Relaxed structures: Fm-3m NiSi2(111) on Fm-3m ZrC(100)

9 cells of NiSi2(111) on 10 of ZrC(100), with [1-21] along [011]; the film is strained by +1.1% and −2.7% in the plane and +0.8% along its normal. The learned potential PET-MAD placed the film on the substrate, for up to three pairs of terminations. DFT then relaxed up to 6 Å on each side of the interface, with the rest of the substrate held and the rest of the film rigid, and the same atoms of each slab alone.

The interface (50 C, 36 Ni, 72 Si and 50 Zr atoms), relaxed in r2SCAN+rVV10:
208
Lattice="-6.6543 0 0 -3.3272 -16.6358 0 0 0 35.84" pbc="T T F"
C -8.319 -14.976 6.794
C -4.992 -14.976 6.794
C -8.319 -11.648 6.794
C -4.992 -11.648 6.794
C -4.992 -8.321 6.794
C -1.665 -8.321 6.794
C -4.992 -4.994 6.794
C -1.665 -4.994 6.794
C -4.992 -1.667 6.794
C -1.665 -1.667 6.794
Zr -6.657 -13.309 6.869
Zr -3.33 -13.309 6.869
Zr -6.657 -9.982 6.869
Zr -3.33 -9.982 6.869
Zr -6.657 -6.655 6.869
Zr -3.33 -6.655 6.869
Zr -6.657 -3.328 6.869
Zr -3.33 -3.328 6.869
Zr -3.33 -0.001 6.869
Zr -0.003 -0.001 6.869
C -6.657 -13.31 9.124
C -3.33 -13.31 9.124
C -6.657 -9.983 9.124
C -3.33 -9.983 9.124
C -6.657 -6.656 9.124
C -3.33 -6.656 9.124
C -6.657 -3.329 9.124
C -3.33 -3.329 9.124
C -3.33 -0.002 9.124
C -0.003 -0.002 9.124
Zr -8.319 -14.971 9.162
Zr -4.992 -14.971 9.162
Zr -8.319 -11.644 9.162
Zr -4.992 -11.644 9.162
Zr -4.992 -8.317 9.162
Zr -1.665 -8.317 9.162
Zr -4.992 -4.99 9.162
Zr -1.665 -4.99 9.162
Zr -4.992 -1.663 9.162
Zr -1.665 -1.663 9.162
C -8.318 -14.972 11.482
C -4.991 -14.972 11.482
Zr -6.654 -13.309 11.482
Zr -3.327 -13.309 11.482
C -8.318 -11.645 11.482
C -4.991 -11.645 11.482
Zr -6.654 -9.982 11.482
Zr -3.327 -9.982 11.482
C -4.991 -8.318 11.482
C -1.664 -8.318 11.482
Zr -6.654 -6.654 11.482
Zr -3.327 -6.654 11.482
C -4.991 -4.991 11.482
C -1.664 -4.991 11.482
Zr -6.654 -3.327 11.482
Zr -3.327 -3.327 11.482
C -4.991 -1.664 11.482
C -1.664 -1.664 11.482
Zr -3.327 0 11.482
Zr 0 0 11.482
C -3.345 -16.63 13.841
Zr -8.323 -14.992 13.812
Zr -4.978 -14.971 13.822
Zr -8.315 -11.664 13.833
Zr -4.987 -11.626 13.833
Zr -8.305 -8.32 13.822
Zr -4.996 -8.298 13.811
C -6.671 -6.66 13.842
Zr -5.002 -4.979 13.789
Zr -1.651 -4.981 13.806
C -6.677 -3.327 13.83
Zr -5.002 -1.676 13.789
Zr -1.651 -1.673 13.806
C -6.664 -13.318 13.882
C -3.331 -13.305 13.882
C -6.659 -9.985 13.881
C -3.337 -9.972 13.882
C -3.33 -6.649 13.851
C -3.329 -3.327 13.853
C -3.33 -0.005 13.852
Zr -6.668 -13.407 16.111
Zr -3.342 -13.261 16.134
Zr -6.669 -10.029 16.134
Zr -3.341 -9.882 16.11
Zr -6.652 -6.639 16.108
Zr -3.349 -6.56 16.055
C -5.024 -4.981 16.069
Zr -6.627 -3.327 16.126
Zr -3.382 -3.328 16.09
C -5.024 -1.674 16.069
Zr -3.348 -0.095 16.056
Zr -6.652 -0.015 16.107
C -4.993 -14.946 16.24
C -8.321 -8.344 16.239
C -1.67 -4.99 16.206
C -1.669 -1.665 16.206
C -8.325 -15.065 16.265
C -8.318 -11.701 16.264
C -4.991 -11.589 16.265
C -4.998 -8.227 16.266
Si -8.213 -15.941 18.142
Si -4.846 -14.587 18.124
Si -8.188 -12.293 18.137
Si -4.86 -10.996 18.138
Si -8.175 -8.702 18.123
Si -4.886 -7.346 18.143
Si -1.504 -5.122 18.096
Si -1.503 -1.531 18.097
Si -4.866 -3.327 18.382
Ni -3.66 -5.254 19.033
Ni -3.659 -1.4 19.032
Ni -3.669 -16.34 19.056
Ni -6.984 -14.249 19.082
Ni -3.658 -12.711 19.078
Ni -6.986 -10.58 19.078
Ni -3.657 -9.042 19.081
Ni -6.998 -6.952 19.056
Ni -7.03 -3.328 19.065
Si -2.555 -3.328 19.736
Si -5.866 -16.207 19.753
Si -9.163 -14.454 19.832
Si -5.837 -12.499 19.818
Si -2.51 -10.794 19.818
Si -5.836 -8.838 19.832
Si -2.541 -7.085 19.752
Si -5.839 -5.178 19.797
Si -5.838 -1.479 19.796
Si -3.606 -16.286 21.321
Si -6.928 -14.378 21.338
Si -3.604 -12.604 21.339
Si -6.932 -10.689 21.339
Si -3.6 -8.914 21.337
Si -6.934 -7.007 21.321
Si -3.609 -5.205 21.311
Si -6.937 -3.329 21.326
Si -3.609 -1.451 21.311
Ni -2.478 -3.327 22.134
Ni -5.79 -16.24 22.154
Ni -9.113 -14.447 22.183
Ni -5.784 -12.532 22.181
Ni -2.457 -10.759 22.181
Ni -5.785 -8.845 22.183
Ni -2.463 -7.051 22.154
Ni -5.789 -5.167 22.171
Ni -5.789 -1.49 22.171
Si -7.971 -16.278 22.931
Si -4.653 -14.406 22.926
Si -7.972 -12.586 22.936
Si -4.644 -10.704 22.937
Si -7.98 -8.884 22.925
Si -4.643 -7.013 22.931
Si -1.337 -5.179 22.91
Si -4.649 -3.328 22.93
Si -1.337 -1.476 22.91
Si -5.746 -16.268 24.484
Si -9.073 -14.419 24.484
Si -5.746 -12.571 24.484
Si -2.419 -10.722 24.484
Si -5.746 -8.874 24.484
Si -2.419 -7.026 24.484
Si -5.746 -5.177 24.484
Si -2.419 -3.329 24.484
Si -5.746 -1.48 24.484
Ni -7.938 -16.267 25.252
Ni -4.611 -14.419 25.252
Ni -7.938 -12.571 25.252
Ni -4.611 -10.722 25.252
Ni -7.938 -8.874 25.252
Ni -4.611 -7.025 25.252
Ni -1.283 -5.177 25.252
Ni -4.611 -3.329 25.252
Ni -1.283 -1.48 25.252
Si -3.478 -16.267 26.064
Si -6.805 -14.418 26.064
Si -3.478 -12.57 26.064
Si -6.805 -10.721 26.064
Si -3.478 -8.873 26.064
Si -6.805 -7.024 26.064
Si -3.478 -5.176 26.064
Si -6.805 -3.328 26.064
Si -3.478 -1.479 26.064
Si -7.952 -16.266 27.616
Si -4.625 -14.417 27.616
Si -7.952 -12.569 27.616
Si -4.625 -10.72 27.616
Si -7.952 -8.872 27.616
Si -4.625 -7.024 27.616
Si -1.298 -5.175 27.616
Si -4.625 -3.327 27.616
Si -1.298 -1.478 27.616
Ni -3.488 -16.266 28.354
Ni -6.815 -14.418 28.354
Ni -3.488 -12.57 28.354
Ni -6.815 -10.721 28.354
Ni -3.488 -8.873 28.354
Ni -6.815 -7.024 28.354
Ni -3.488 -5.176 28.354
Ni -6.815 -3.327 28.354
Ni -3.488 -1.479 28.354
Si -5.679 -16.264 29.126
Si -9.006 -14.416 29.126
Si -5.679 -12.567 29.126
Si -2.352 -10.719 29.126
Si -5.679 -8.87 29.126
Si -2.352 -7.022 29.126
Si -5.679 -5.174 29.126
Si -2.352 -3.325 29.126
Si -5.679 -1.477 29.126

The strained slab of Fm-3m NiSi2(111) alone (36 Ni and 72 Si atoms), relaxed in r2SCAN+rVV10:
108
Lattice="-6.6543 0 0 -3.3272 -16.6358 0 0 0 24" pbc="T T F"
Si -8.118 -16.268 6.634
Si -4.791 -14.419 6.634
Si -8.118 -12.571 6.634
Si -4.791 -10.723 6.634
Si -8.118 -8.874 6.634
Si -4.791 -7.026 6.634
Si -1.464 -5.177 6.634
Si -4.791 -3.329 6.634
Si -1.464 -1.48 6.634
Ni -3.661 -16.269 7.362
Ni -6.988 -14.421 7.362
Ni -3.661 -12.572 7.362
Ni -6.988 -10.724 7.362
Ni -3.661 -8.875 7.362
Ni -6.989 -7.027 7.362
Ni -3.661 -5.178 7.362
Ni -6.989 -3.33 7.362
Ni -3.661 -1.482 7.362
Si -5.853 -16.27 8.075
Si -9.18 -14.421 8.075
Si -5.853 -12.573 8.075
Si -2.526 -10.724 8.075
Si -5.853 -8.876 8.075
Si -2.526 -7.028 8.075
Si -5.853 -5.179 8.075
Si -2.526 -3.331 8.075
Si -5.853 -1.482 8.075
Si -3.657 -16.269 9.642
Si -6.984 -14.421 9.642
Si -3.657 -12.573 9.642
Si -6.984 -10.724 9.642
Si -3.657 -8.876 9.642
Si -6.984 -7.027 9.642
Si -3.657 -5.179 9.642
Si -6.984 -3.33 9.642
Si -3.657 -1.482 9.642
Ni -5.852 -16.269 10.439
Ni -9.18 -14.42 10.439
Ni -5.852 -12.572 10.439
Ni -2.525 -10.723 10.439
Ni -5.852 -8.875 10.439
Ni -2.525 -7.027 10.439
Ni -5.852 -5.178 10.439
Ni -2.525 -3.33 10.439
Ni -5.852 -1.481 10.439
Si -8.043 -16.267 11.225
Si -4.716 -14.419 11.225
Si -8.043 -12.571 11.225
Si -4.716 -10.722 11.225
Si -8.043 -8.874 11.225
Si -4.716 -7.025 11.225
Si -1.389 -5.177 11.225
Si -4.716 -3.329 11.225
Si -1.389 -1.48 11.225
Si -5.836 -16.269 12.771
Si -9.163 -14.42 12.771
Si -5.836 -12.572 12.771
Si -2.509 -10.724 12.771
Si -5.836 -8.875 12.771
Si -2.509 -7.027 12.771
Si -5.836 -5.178 12.771
Si -2.509 -3.33 12.771
Si -5.836 -1.481 12.771
Ni -8.027 -16.269 13.54
Ni -4.7 -14.42 13.54
Ni -8.027 -12.572 13.54
Ni -4.7 -10.723 13.54
Ni -8.027 -8.875 13.54
Ni -4.7 -7.027 13.54
Ni -1.373 -5.178 13.54
Ni -4.7 -3.33 13.54
Ni -1.373 -1.481 13.54
Si -3.567 -16.268 14.351
Si -6.894 -14.419 14.351
Si -3.567 -12.571 14.351
Si -6.894 -10.722 14.351
Si -3.567 -8.874 14.351
Si -6.894 -7.026 14.351
Si -3.567 -5.177 14.351
Si -6.894 -3.329 14.351
Si -3.567 -1.48 14.351
Si -8.042 -16.267 15.903
Si -4.715 -14.419 15.903
Si -8.042 -12.57 15.903
Si -4.715 -10.722 15.903
Si -8.042 -8.873 15.903
Si -4.715 -7.025 15.903
Si -1.388 -5.176 15.903
Si -4.715 -3.328 15.903
Si -1.388 -1.48 15.903
Ni -3.578 -16.268 16.642
Ni -6.905 -14.419 16.642
Ni -3.578 -12.571 16.642
Ni -6.905 -10.722 16.642
Ni -3.578 -8.874 16.642
Ni -6.905 -7.026 16.642
Ni -3.578 -5.177 16.642
Ni -6.905 -3.329 16.642
Ni -3.578 -1.48 16.642
Si -5.769 -16.265 17.414
Si -9.096 -14.417 17.414
Si -5.769 -12.569 17.414
Si -2.442 -10.72 17.414
Si -5.769 -8.872 17.414
Si -2.442 -7.023 17.414
Si -5.769 -5.175 17.414
Si -2.442 -3.326 17.414
Si -5.769 -1.478 17.414
